Relaxed structures: Cs2PdS2

In Cs2PdS2, every S atom was replaced by Se or Te. Each began in the structure of Cs2PdS2, and the atoms and the lattice relaxed within its symmetry.

Cs2PdS2 (Immm), relaxed in WC (GPAW):
{"group": "Immm", "cell": {"a": 3.699, "b": 7.37, "c": 10.285}, "sites": [["Cs", "4i", 0, 0, 0.3106], ["Pd", "2b", 0, 0.5, 0.5], ["S", "4g", 0, 0.2033, 0]]}

Cs2PdS2 (Immm), relaxed in SCAN (VASP):
{"group": "Immm", "cell": {"a": 3.703, "b": 7.529, "c": 10.449}, "sites": [["Cs", "4i", 0, 0, 0.3105], ["Pd", "2b", 0, 0.5, 0.5], ["S", "4g", 0, 0.2013, 0]]}

Cs2PdS2 (Immm), relaxed in mBEEF (VASP):
{"group": "Immm", "cell": {"a": 3.725, "b": 7.71, "c": 10.597}, "sites": [["Cs", "4i", 0, 0, 0.3105], ["Pd", "2b", 0, 0.5, 0.5], ["S", "4g", 0, 0.1963, 0]]}

Cs2PdSe2 (Immm), relaxed in WC (GPAW):
{"group": "Immm", "cell": {"a": 3.846, "b": 7.683, "c": 10.567}, "sites": [["Cs", "4i", 0, 0, 0.3071], ["Pd", "2b", 0, 0.5, 0.5], ["Se", "4g", 0, 0.2067, 0]]}

Cs2PdSe2 (Immm), relaxed in SCAN (VASP):
{"group": "Immm", "cell": {"a": 3.847, "b": 7.869, "c": 10.712}, "sites": [["Cs", "4i", 0, 0, 0.3074], ["Pd", "2b", 0, 0.5, 0.5], ["Se", "4g", 0, 0.2033, 0]]}

Cs2PdSe2 (Immm), relaxed in mBEEF (VASP):
{"group": "Immm", "cell": {"a": 3.874, "b": 8.032, "c": 10.868}, "sites": [["Cs", "4i", 0, 0, 0.3075], ["Pd", "2b", 0, 0.5, 0.5], ["Se", "4g", 0, 0.1982, 0]]}

Cs2PdTe2 (Immm), relaxed in WC (GPAW):
{"group": "Immm", "cell": {"a": 4.066, "b": 8.178, "c": 11.139}, "sites": [["Cs", "4i", 0, 0, 0.304], ["Pd", "2b", 0, 0.5, 0.5], ["Te", "4g", 0, 0.2073, 0]]}

Cs2PdTe2 (Immm), relaxed in mBEEF (VASP):
{"group": "Immm", "cell": {"a": 4.1, "b": 8.523, "c": 11.459}, "sites": [["Cs", "4i", 0, 0, 0.3051], ["Pd", "2b", 0, 0.5, 0.5], ["Te", "4g", 0, 0.1974, 0]]}

Cs2PdSe2 (Immm), held on the lattice of Cs2PdS2, relaxed in r2SCAN (VASP):
{"group": "Immm", "cell": {"a": 3.717, "b": 7.566, "c": 10.459}, "sites": [["Cs", "4i", 0, 0, 0.3031], ["Pd", "2b", 0, 0.5, 0.5], ["Se", "4g", 0, 0.2153, 0]]}

Cs2PdSe2 (Immm), held on the lattice of Cs2PdS2, relaxed in PBEsol (VASP):
{"group": "Immm", "cell": {"a": 3.693, "b": 7.371, "c": 10.29}, "sites": [["Cs", "4i", 0, 0, 0.3027], ["Pd", "2b", 0, 0.5, 0.5], ["Se", "4g", 0, 0.2179, 0]]}

Cs2PdSe2 (Immm), held on the lattice of Cs2PdS2, relaxed in WC (GPAW):
{"group": "Immm", "cell": {"a": 3.698, "b": 7.37, "c": 10.285}, "sites": [["Cs", "4i", 0, 0, 0.3026], ["Pd", "2b", 0, 0.5, 0.5], ["Se", "4g", 0, 0.2187, 0]]}

Cs2PdSe2 (Immm), held on the lattice of Cs2PdS2, relaxed in mBEEF (VASP):
{"group": "Immm", "cell": {"a": 3.725, "b": 7.71, "c": 10.597}, "sites": [["Cs", "4i", 0, 0, 0.305], ["Pd", "2b", 0, 0.5, 0.5], ["Se", "4g", 0, 0.2086, 0]]}
